Relaxed surfaces of Y2AgSi3 (P6/mmm)

Miller indices refer to the conventional cell with roughly a = 8.3 Å, c = 4.0 Å. A slab's termination, or an adsorbate's site, needn't be the most stable one. Unless it was free, the lattice is the bulk crystal's, which may come from another functional.

A (20-21) slab (8 Ag, 24 Si and 16 Y atoms), relaxed in r2SCAN:
48
Lattice="8.1941 0 0 4.097 10.8586 0 0 0 24.2846" pbc="T T F"
Si 1.987 1 7.696
Si 6.207 1 7.696
Si 8.194 6.355 7.72
Ag 4.097 6.423 7.802
Y 4.097 3.065 8.142
Y 8.194 3.095 8.23
Y 6.252 8.525 8.249
Y 10.136 8.525 8.249
Si 8.194 0.033 8.384
Si 6.21 5.35 8.42
Si 10.178 5.35 8.42
Ag 4.097 0.047 8.491
Ag 4.097 9.367 10.323
Si 1.993 3.984 10.364
Si 6.201 3.984 10.364
Si 8.194 9.366 10.408
Y 2.071 0.798 10.805
Y 6.123 0.798 10.805
Y 4.097 6.224 10.798
Y 8.194 6.245 10.8
Si 8.194 3.093 11.202
Ag 4.097 3.162 11.235
Si 6.181 8.528 11.252
Si 10.208 8.528 11.252
Ag 8.194 1.532 13.05
Si 6.181 7.025 13.033
Si 10.208 7.025 13.033
Si 4.097 1.601 13.083
Y 2.026 3.896 13.48
Y 6.168 3.896 13.48
Y 4.097 9.328 13.487
Y 8.194 9.308 13.484
Si 2.104 0.71 13.921
Si 6.09 0.71 13.921
Si 8.194 6.187 13.877
Ag 4.097 6.186 13.962
Ag 8.194 4.647 15.793
Si 4.097 4.661 15.9
Si 6.21 10.202 15.864
Si 10.178 10.202 15.864
Y 6.252 7.028 16.036
Y 10.136 7.028 16.036
Y 4.097 1.599 16.055
Y 8.194 1.629 16.143
Ag 4.097 9.13 16.482
Si 2.11 3.694 16.589
Si 6.084 3.694 16.589
Si 8.194 9.198 16.565

A (11-21) slab (8 Ag, 24 Si and 16 Y atoms), relaxed in r2SCAN with the first 24 atoms held:
48
Lattice="9.1668 0 0 -1.82 8.9843 0 0 0 25.4814" pbc="T T F"
Ag 6.426 0.385 10.551
Si 4.561 1.909 10.551
Y 7.347 3.379 10.551
Si 0.966 4.85 10.551
Ag -0.899 6.374 10.551
Y 1.853 7.872 10.551
Y 0.011 0.014 12.002
Si 2.763 1.545 11.976
Si 0.966 3.015 11.976
Y 3.685 4.506 12.002
Si 6.404 5.996 12.028
Si 4.606 7.467 12.028
Y 5.516 1.14 13.453
Ag 8.268 2.637 13.453
Si 6.404 4.162 13.453
Y 0.022 5.632 13.453
Si 2.808 7.102 13.453
Ag 0.943 8.627 13.453
Si 8.268 0.735 14.93
Y 1.853 2.267 14.904
Si 4.606 3.798 14.877
Si 2.808 5.268 14.877
Y 5.527 6.759 14.904
Si -0.921 8.249 14.93
Si 8.463 2.67 7.631
Si 0.936 8.824 7.631
Ag 6.531 4.195 7.736
Ag 2.815 7.234 7.736
Y 5.386 1.16 7.769
Y 0.068 5.509 7.769
Si 8.253 0.749 8.932
Si -0.904 8.238 8.932
Si 4.513 3.682 9.016
Si 2.713 5.154 9.016
Y 1.8 2.201 9.158
Y 5.46 6.677 9.196
Ag 4.61 1.887 16.416
Y 7.387 3.422 16.41
Ag 0.934 4.893 16.416
Y 1.888 7.919 16.41
Si 6.512 0.374 16.458
Si -0.927 6.456 16.458
Y 0.028 0.035 17.638
Y 3.73 4.562 17.593
Si 6.352 5.938 17.749
Si 4.559 7.405 17.749
Si 2.608 1.376 17.762
Si 0.831 2.83 17.762

A (30-31) slab (12 Ag, 36 Si and 24 Y atoms), relaxed in r2SCAN:
72
Lattice="8.1941 0 0 4.097 14.2249 0 0 0 27.6004" pbc="T T F"
Si 8.189 13.697 7.698
Ag 8.082 0.072 7.907
Y 2.396 1.706 7.899
Si 6.155 12.995 8.615
Si 10.177 12.963 8.62
Si 6.187 8.559 8.679
Si 10.173 8.554 8.681
Y 4.061 10.686 8.738
Y 8.169 10.696 8.801
Ag 8.204 2.907 9.357
Si 8.179 7.717 9.535
Ag 4.083 7.707 9.595
Si 4.123 3.071 9.692
Y 2.073 5.316 9.844
Y 6.115 5.336 9.836
Y 4.098 0.063 10.741
Si 2.084 2.42 10.73
Si 6.151 2.419 10.696
Si 6.169 11.958 10.73
Si 10.175 11.951 10.733
Y 0.033 0.044 10.751
Ag 8.185 6.601 11.742
Y 6.104 8.919 11.75
Si 8.174 11.268 11.709
Si 4.086 6.547 11.755
Y 10.256 8.914 11.763
Ag 4.078 11.325 11.762
Si 6.097 1.275 12.744
Y 8.183 3.59 12.693
Si 2.1 1.251 12.759
Y 4.093 3.597 12.777
Si 2.073 5.969 12.805
Si 6.101 5.969 12.804
Si 4.106 0.642 13.774
Ag 8.186 0.634 13.783
Si 4.106 10.086 13.826
Ag 8.186 10.094 13.817
Y 6.135 12.479 13.802
Y 10.232 12.474 13.798
Si 2.073 4.758 14.795
Si 6.101 4.759 14.797
Y 4.093 7.131 14.823
Si 10.294 9.477 14.842
Y 8.183 7.138 14.907
Si 6.097 9.453 14.857
Y 2.062 1.813 15.837
Si 4.086 4.181 15.845
Ag 8.175 13.628 15.838
Y 6.104 1.809 15.851
Ag 8.185 4.127 15.859
Si 4.077 13.684 15.891
Y 8.227 10.684 16.849
Si 6.151 8.309 16.905
Si 10.278 8.308 16.87
Y 4.098 10.665 16.859
Si 6.078 13.002 16.868
Si 10.266 12.995 16.87
Y 2.073 5.412 17.757
Y 6.115 5.392 17.765
Si 4.123 7.657 17.908
Ag 4.083 3.021 18.006
Si 8.179 3.011 18.066
Ag 8.204 7.821 18.243
Y 8.169 0.032 18.799
Y 4.061 0.042 18.862
Si 1.979 2.174 18.919
Si 6.187 2.169 18.922
Si 6.08 11.99 18.981
Si 10.252 11.958 18.986
Y 10.59 9.021 19.702
Ag 8.082 10.656 19.694
Si 4.092 11.256 19.902
